Relaxed surfaces of Ti5N4Pt2 (P-3m1)

Miller indices refer to the conventional cell with roughly a = 2.9 Å, c = 16.0 Å. A slab's termination, or an adsorbate's site, needn't be the most stable one. Unless it was free, the lattice is the bulk crystal's, which may come from another functional.

A (0001) slab (4 N, 2 Pt and 5 Ti atoms), relaxed in LDA:
11
Lattice="2.9172 0 0 -1.4586 2.5263 0 0 0 28.3978" pbc="T T F"
Pt 0 1.684 7.39
Ti 1.459 0.842 9.397
N 0 0 10.532
Ti 0 1.684 11.751
N 1.459 0.842 12.984
Ti 0 0 14.199
N 0 1.684 15.414
Ti 1.459 0.842 16.647
N 0 0 17.866
Ti 0 1.684 19
Pt 1.459 0.842 21.007

A (01-14) slab (20 N, 10 Pt and 25 Ti atoms), relaxed in LDA:
55
Lattice="2.9172 0 0 0 18.9171 0 0 0 23.8107" pbc="T T F"
N 1.459 11.75 7.301
Ti 0 10.381 7.439
Ti 0 13.233 7.535
N 1.459 14.738 7.456
N 1.459 17.661 7.598
N 1.459 1.719 7.732
Ti 0 16.202 7.686
Ti 0 0.21 7.839
Pt 1.459 5.396 7.809
Ti 0 3.092 7.941
Pt 1.459 8.286 8.017
Ti 1.459 11.722 9.432
N 0 13.142 9.512
Ti 1.459 14.604 9.6
N 0 16.093 9.653
Ti 1.459 17.575 9.745
N 0 0.12 9.824
Pt 0 6.74 9.844
Ti 1.459 1.606 9.895
N 0 3.083 9.951
Pt 0 9.619 9.951
Ti 1.459 4.499 10.079
Ti 0 13.087 11.527
N 1.459 14.483 11.682
Ti 0 15.964 11.756
N 1.459 17.446 11.83
Ti 0 0 11.905
Pt 1.459 8.03 11.855
N 1.459 1.471 11.98
Pt 1.459 10.887 11.956
Ti 0 2.953 12.055
N 1.459 4.434 12.129
Ti 0 5.83 12.283
Ti 1.459 14.418 13.732
Pt 0 9.298 13.86
N 0 15.834 13.859
Ti 1.459 17.312 13.916
Pt 0 12.178 13.967
N 0 18.797 13.987
Ti 1.459 1.342 14.065
N 0 2.824 14.158
Ti 1.459 4.313 14.211
N 0 5.775 14.298
Ti 1.459 7.195 14.379
Pt 1.459 10.631 15.793
Ti 0 15.825 15.869
Pt 1.459 13.522 16.002
Ti 0 18.707 15.971
Ti 0 2.715 16.124
N 1.459 17.199 16.078
N 1.459 1.256 16.213
Ti 0 5.684 16.276
N 1.459 4.179 16.355
Ti 0 8.536 16.371
N 1.459 7.167 16.509

A (01-13) slab (20 N, 10 Pt and 25 Ti atoms), relaxed in LDA:
55
Lattice="2.9172 0 0 -1.4586 17.6969 0 0 0 25.809" pbc="T T F"
Ti 0 10.838 7.573
N 1.459 12.201 7.57
Pt 1.459 8.742 7.995
Ti 0 13.639 7.968
N 1.459 15.124 8.045
Ti 0 16.541 8.428
N 0 0.289 8.486
Ti 1.459 1.705 8.881
N 0 3.2 8.922
Ti 1.459 4.53 9.265
Pt 0 6.768 9.268
Ti 1.459 11.942 9.691
N 0 13.331 9.927
Pt 0 9.821 10.012
Ti 1.459 14.765 10.171
N 0 16.226 10.378
Ti 1.459 17.677 10.619
N 1.459 1.417 10.848
Ti 0 2.879 11.068
N 1.459 4.337 11.273
Ti 0 5.731 11.544
Pt 1.459 7.968 11.532
Ti 0 13.052 11.93
Pt 1.459 10.841 12.111
N 1.459 14.415 12.232
Ti 0 15.873 12.46
N 1.459 17.333 12.681
Ti 1.459 1.082 12.905
N 0 2.528 13.128
Ti 1.459 3.988 13.349
N 0 5.446 13.577
Pt 0 9.02 13.698
Ti 1.459 6.809 13.879
Pt 0 11.893 14.278
Ti 1.459 14.13 14.265
N 0 15.523 14.536
Ti 1.459 16.982 14.741
N 1.459 0.747 14.961
Ti 0 2.184 15.19
N 1.459 3.635 15.431
Ti 0 5.096 15.638
Pt 1.459 10.04 15.797
N 1.459 6.53 15.882
Ti 0 7.919 16.118
Pt 1.459 13.093 16.541
Ti 0 15.331 16.544
Ti 1.459 0.459 16.928
N 1.459 16.661 16.887
N 0 1.875 17.323
Ti 1.459 3.32 17.381
N 0 4.736 17.764
Ti 1.459 6.222 17.841
Pt 0 11.119 17.814
N 0 7.66 18.239
Ti 1.459 9.023 18.236
